Relaxed structures from a DFT study of these cases:
- solid Ga(C14H28NSi3)(Et)2 (C14H28NSi3 has SMILES C[Si](C)(C)[C-]([Si](C)(C)C)[Si](C)(C)c1ccccn1); molecular crystal, 2 formula units per primitive cell, hypothetical packing copied from the Al analogue
- gaseous Ga(C14H28NSi3)(Et)2 (C14H28NSi3 has SMILES C[Si](C)(C)[C-]([Si](C)(C)C)[Si](C)(C)c1ccccn1); 2 formula units per primitive cell, hypothetical packing copied from the Al analogue

They can include metastable forms, forms that only their symmetry keeps from distorting, and reference structures, such as a clean host or a free molecule. Many lattices were held, and may come from another functional.

The crystal (GaSi3C18H38N), relaxed in rev-vdW-DF2 with the lattice free:
{"group": "P-1", "cell": {"a": 8.66, "b": 8.882, "c": 17.166, "alpha": 85.96, "beta": 75.45, "gamma": 62.64}, "sites": [["C", "2i", 0.0036, 0.8005, 0.5851], ["C", "2i", 0.1027, 0.1092, 0.1064], ["C", "2i", 0.1164, 0.454, 0.6878], ["C", "2i", 0.1231, 0.6849, 0.1379], ["C", "2i", 0.1292, 0.684, 0.3385], ["C", "2i", 0.1343, 0.1052, 0.1906], ["C", "2i", 0.1621, 0.687, 0.054], ["C", "2i", 0.1777, 0.5301, 0.1756], ["C", "2i", 0.2554, 0.5332, 0.0085], ["C", "2i", 0.274, 0.2124, 0.4851], ["C", "2i", 0.2968, 0.9343, 0.6988], ["C", "2i", 0.298, 0.2832, 0.3012], ["C", "2i", 0.3065, 0.3832, 0.0487], ["C", "2i", 0.3768, 0.9243, 0.367], ["C", "2i", 0.379, 0.1891, 0.8568], ["C", "2i", 0.4072, 0.6194, 0.796], ["C", "2i", 0.4273, 0.0027, 0.8732], ["C", "2i", 0.4947, 0.586, 0.6127], ["Ga", "2i", 0.3324, 0.1617, 0.1948], ["H", "2i", 0.0076, 0.9217, 0.8938], ["H", "2i", 0.0095, 0.1941, 0.2325], ["H", "2i", 0.0146, 0.8943, 0.5412], ["H", "2i", 0.0254, 0.8058, 0.3244], ["H", "2i", 0.0479, 0.8176, 0.6371], ["H", "2i", 0.0496, 0.804, 0.1748], ["H", "2i", 0.0657, 0.2359, 0.0817], ["H", "2i", 0.0991, 0.6735, 0.5566], ["H", "2i", 0.0996, 0.6783, 0.4046], ["H", "2i", 0.12, 0.8073, 0.0242], ["H", "2i", 0.1335, 0.5499, 0.7168], ["H", "2i", 0.1677, 0.978, 0.2146], ["H", "2i", 0.1683, 0.9282, 0.7137], ["H", "2i", 0.179, 0.4448, 0.623], ["H", "2i", 0.1912, 0.3303, 0.712], ["H", "2i", 0.1919, 0.3486, 0.5034], ["H", "2i", 0.2236, 0.0183, 0.0629], ["H", "2i", 0.2315, 0.1408, 0.5336], ["H", "2i", 0.2493, 0.2784, 0.8964], ["H", "2i", 0.2595, 0.6853, 0.3184], ["H", "2i", 0.2777, 0.6233, 0.7964], ["H", "2i", 0.2877, 0.025, 0.7424], ["H", "2i", 0.2885, 0.529, 0.9427], ["H", "2i", 0.3124, 0.9852, 0.6384], ["H", "2i", 0.3193, 0.9741, 0.8674], ["H", "2i", 0.3314, 0.8582, 0.4175], ["H", "2i", 0.3612, 0.8815, 0.3119], ["H", "2i", 0.3687, 0.2177, 0.7943], ["H", "2i", 0.3725, 0.472, 0.4299], ["H", "2i", 0.3799, 0.2594, 0.016], ["H", "2i", 0.388, 0.6911, 0.8504], ["H", "2i", 0.3973, 0.6681, 0.5782], ["H", "2i", 0.4146, 0.1796, 0.4819], ["H", "2i", 0.4357, 0.9806, 0.9367], ["H", "2i", 0.4602, 0.4829, 0.6345], ["H", "2i", 0.4793, 0.1188, 0.6396], ["H", "2i", 0.4828, 0.2213, 0.8656], ["H", "2i", 0.4971, 0.5144, 0.1997], ["N", "2i", 0.2686, 0.3824, 0.1297], ["Si", "2i", 0.1254, 0.5028, 0.2896], ["Si", "2i", 0.2377, 0.1616, 0.3881], ["Si", "2i", 0.4844, 0.7133, 0.7004]]}

A free molecule (18 C, 1 Ga, 38 H, 1 N and 3 Si atoms), relaxed in rev-vdW-DF2:
61
pbc="F F F"
H -1.841 -4.04 3.784
H -3.833 -2.616 3.196
H 0.32 -3.636 2.593
H -3.561 -0.845 1.443
H -3.926 -1.529 -2.775
H -4.093 -0.163 -1.655
H -3.68 -1.775 -1.039
H -3.511 3.458 -0.531
H -3.18 2.229 -1.768
H -1.877 3.282 -1.199
H -1.444 -1.673 -2.223
H -1.85 -0.095 -2.895
H -3.358 1.226 0.576
H -1.994 2.206 1.102
H 2.671 -3.083 1.586
H 2.493 -1.549 2.475
H 3.511 -1.623 1.02
H 0.998 -3.916 -0.46
H 2.093 -2.97 -1.49
H 0.331 -2.84 -1.712
H 0.49 1.663 3.622
H 0.44 -0.064 3.217
H -0.873 1.011 2.683
H 3.239 0.514 2.535
H 3.199 2.282 2.417
H 3.747 1.314 1.033
H 0.942 3.761 1.76
H 1.603 3.558 0.126
H -0.14 3.327 0.416
H 3.738 1.519 -2.676
H 3.998 0.504 -1.238
H 3.483 2.198 -1.054
H 1.811 -0.053 -4.112
H 0.554 -1.027 -3.32
H 2.277 -1.365 -3.013
H 1.075 2.502 -3.472
H 0.554 3.071 -1.871
H -0.449 1.916 -2.779
C -1.765 -3.262 3.021
C -2.872 -2.476 2.7
C -0.561 -3.035 2.356
C -2.73 -1.493 1.728
C -0.468 -2.028 1.388
N -1.562 -1.279 1.096
C -3.499 -1.068 -1.867
C -2.765 2.718 -0.87
C -2.007 -0.747 -2.018
C -2.421 1.698 0.223
C 2.575 -1.99 1.471
C 1.127 -2.943 -0.963
C 0.215 0.944 2.832
C 3.019 1.349 1.855
C 0.861 3.161 0.838
C 3.356 1.292 -1.666
C 1.54 -0.564 -3.172
C 0.589 2.193 -2.531
C 0.812 0.17 -0.156
Ga -1.257 0.186 -0.402
Si 1.096 -1.597 0.362
Si 1.211 1.354 1.272
Si 1.551 0.737 -1.8
